Relaxed surfaces of Sr2NiH5 (I4mm)

Miller indices refer to the conventional cell with roughly a = 5.2 Å, c = 7.5 Å. A slab's termination, or an adsorbate's site, needn't be the most stable one. Unless it was free, the lattice is the bulk crystal's, which may come from another functional.

A (110) slab (20 H, 4 Ni and 8 Sr atoms), relaxed in r2SCAN+rVV10:
32
Lattice="5.2314 0 0 -0.0584 5.2311 0 0 0 30.2538" pbc="T T F"
Sr 4.003 1.347 7.979
H 4.242 4.049 8.125
H 2.661 2.678 9.51
Ni 3.822 3.853 9.635
H 2.869 5.112 9.605
H 4.942 2.723 9.724
Sr 1.221 3.943 11.23
H 3.853 3.959 11.216
Sr 3.84 1.328 11.555
H 1.281 1.343 11.651
H 0.024 0.063 13.27
H 2.431 0.186 13.279
Ni 1.177 1.216 13.272
H 0.163 2.484 13.255
H 1.3 1.328 14.891
Sr 1.233 3.892 15.05
Sr 3.878 1.276 15.204
H 3.886 3.943 15.364
H 2.61 2.679 16.984
H 5.017 2.801 16.975
Ni 3.763 3.832 16.982
H 2.749 5.1 16.999
H 3.868 3.959 18.604
Sr 1.195 3.944 18.699
H 1.267 1.343 19.038
Sr 3.865 1.327 19.025
H 2.355 0.107 20.53
Ni 1.236 1.238 20.62
H 0.283 2.496 20.649
H 0.075 0.062 20.744
H 1.656 1.433 22.13
Sr 1.358 3.963 22.275

A (101) slab (50 H, 10 Ni and 20 Sr atoms), relaxed in r2SCAN+rVV10 with the first 32 atoms held:
80
Lattice="5.2314 0 0 0.0584 9.0842 0 0 0 34.6452" pbc="T T F"
H 2.762 0.099 14.013
H 3.922 2.078 14.019
H 0.175 4.641 14.013
H 1.335 6.62 14.019
Sr 1.259 2.298 14.115
Sr 3.904 6.84 14.115
Sr 3.845 0.792 16.253
H 5.241 3.02 16.314
Sr 1.259 5.334 16.253
H 2.655 7.562 16.314
H 1.277 0.957 16.428
H 2.425 2.943 16.424
H 3.922 5.499 16.428
H 5.07 7.485 16.424
Ni 1.157 2.352 17.263
Ni 3.802 6.894 17.263
H 0.117 1.629 18.29
H 1.277 3.608 18.295
H 2.762 6.171 18.29
H 3.922 8.15 18.295
Sr 3.845 3.828 18.392
Sr 1.259 8.37 18.392
Sr 1.2 2.322 20.53
Sr 3.845 6.864 20.53
H 5.183 0.008 20.591
H 2.597 4.55 20.591
H 3.863 2.486 20.705
H 5.011 4.473 20.7
H 1.277 7.028 20.705
H 2.425 9.015 20.7
Ni 3.744 3.882 21.54
Ni 1.157 8.424 21.54
Sr 1.34 2.258 7.746
H 2.744 4.485 7.699
Sr 3.985 6.8 7.746
H 0.158 9.027 7.699
H 4.031 2.387 7.938
H 5.203 4.394 7.946
H 1.444 6.929 7.938
H 2.617 8.936 7.946
Ni 3.877 3.823 8.69
Ni 1.29 8.365 8.69
H 1.306 0.569 9.711
H 2.793 3.124 9.706
H 3.951 5.111 9.711
H 0.207 7.666 9.706
Sr 3.914 0.762 9.837
Sr 1.328 5.304 9.837
H 2.662 1.486 12.039
Sr 3.908 3.802 11.96
H 0.076 6.028 12.039
Sr 1.321 8.344 11.96
H 5.076 1.409 12.159
H 1.344 3.966 12.164
H 2.49 5.951 12.159
H 3.988 8.508 12.164
Ni 3.807 0.82 12.993
Ni 1.22 5.362 12.993
H 1.217 0.598 22.573
H 2.699 3.159 22.566
H 3.862 5.14 22.573
H 0.113 7.701 22.566
Sr 3.786 0.816 22.66
Sr 1.2 5.358 22.66
Sr 3.79 3.848 24.793
Sr 1.204 8.391 24.793
H 2.516 1.552 24.889
H 5.161 6.094 24.889
H 4.952 1.463 25
H 1.219 4.016 25.009
H 2.365 6.005 25
H 3.864 8.558 25.009
Ni 3.664 0.88 25.833
Ni 1.078 5.422 25.833
H 2.585 0.15 26.844
H 5.23 4.692 26.844
H 3.778 2.16 26.859
Sr 1.147 2.345 26.879
H 1.192 6.702 26.859
Sr 3.792 6.887 26.879

A (100) slab (60 H, 12 Ni and 24 Sr atoms), relaxed in r2SCAN+rVV10 with the first 40 atoms held:
96
Lattice="7.3569 0 0 0 10.5121 0 0 0 30.8351" pbc="T T F"
H 5.569 1.466 12.622
H 5.577 3.76 12.623
H 5.569 6.722 12.622
H 5.577 9.016 12.623
H 1.89 1.131 12.957
H 1.899 4.093 12.956
H 1.89 6.387 12.957
H 1.899 9.349 12.956
Sr 3.671 2.61 14.104
Sr 7.349 2.61 14.104
H 0.097 5.238 14.104
Ni 1.729 5.238 14.104
Sr 3.671 7.866 14.104
Sr 7.349 7.866 14.104
H 0.097 10.494 14.104
Ni 1.729 10.494 14.104
H 1.899 1.128 15.251
H 1.89 4.09 15.25
H 1.899 6.384 15.251
H 1.89 9.346 15.25
H 5.577 1.46 15.584
H 5.569 3.754 15.585
H 5.577 6.716 15.584
H 5.569 9.01 15.585
H 3.776 2.606 16.732
Ni 5.407 2.606 16.732
Sr 3.671 5.234 16.732
Sr 7.349 5.234 16.732
H 3.776 7.862 16.732
Ni 5.407 7.862 16.732
Sr 3.671 10.49 16.732
Sr 7.349 10.49 16.732
H 5.569 1.457 17.878
H 5.577 3.751 17.879
H 5.569 6.713 17.878
H 5.577 9.007 17.879
H 1.89 1.122 18.213
H 1.899 4.084 18.212
H 1.89 6.378 18.213
H 1.899 9.34 18.212
H 1.984 1.171 7.853
H 1.997 4.077 7.853
H 1.984 6.427 7.853
H 1.997 9.333 7.853
Sr 0.167 2.622 8.829
Sr 0.167 7.878 8.829
Ni 1.742 5.249 8.949
H 0.093 5.251 8.86
H 0.093 10.507 8.86
Ni 1.742 10.505 8.949
Sr 3.566 2.616 8.98
Sr 3.566 7.872 8.98
H 1.846 1.153 10.108
H 1.838 4.085 10.106
H 1.846 6.409 10.108
H 1.838 9.341 10.106
H 5.574 1.481 10.281
H 5.563 3.752 10.281
H 5.574 6.737 10.281
H 5.563 9.008 10.281
H 3.775 2.614 11.474
Ni 5.411 2.615 11.452
Sr 3.665 5.242 11.524
Sr 7.327 5.244 11.477
H 3.775 7.87 11.474
Ni 5.411 7.871 11.452
Sr 3.665 10.498 11.524
Sr 7.327 10.5 11.477
Sr 7.344 2.602 19.311
Sr 7.344 7.858 19.311
Sr 3.649 2.6 19.358
H 0.096 5.23 19.362
Ni 1.733 5.229 19.384
Sr 3.649 7.856 19.358
H 0.096 10.486 19.362
Ni 1.733 10.485 19.384
H 1.896 1.107 20.555
H 1.885 4.092 20.554
H 1.896 6.363 20.555
H 1.885 9.348 20.554
H 5.525 1.435 20.727
H 5.517 3.76 20.729
H 5.525 6.691 20.727
H 5.517 9.016 20.729
Ni 5.42 2.595 21.886
Sr 7.244 5.229 21.856
Ni 5.42 7.851 21.886
Sr 7.244 10.485 21.856
H 3.771 2.593 21.975
Sr 3.846 5.222 22.007
H 3.771 7.849 21.975
Sr 3.846 10.478 22.007
H 5.662 1.417 22.982
H 5.675 3.767 22.983
H 5.662 6.673 22.982
H 5.675 9.023 22.983
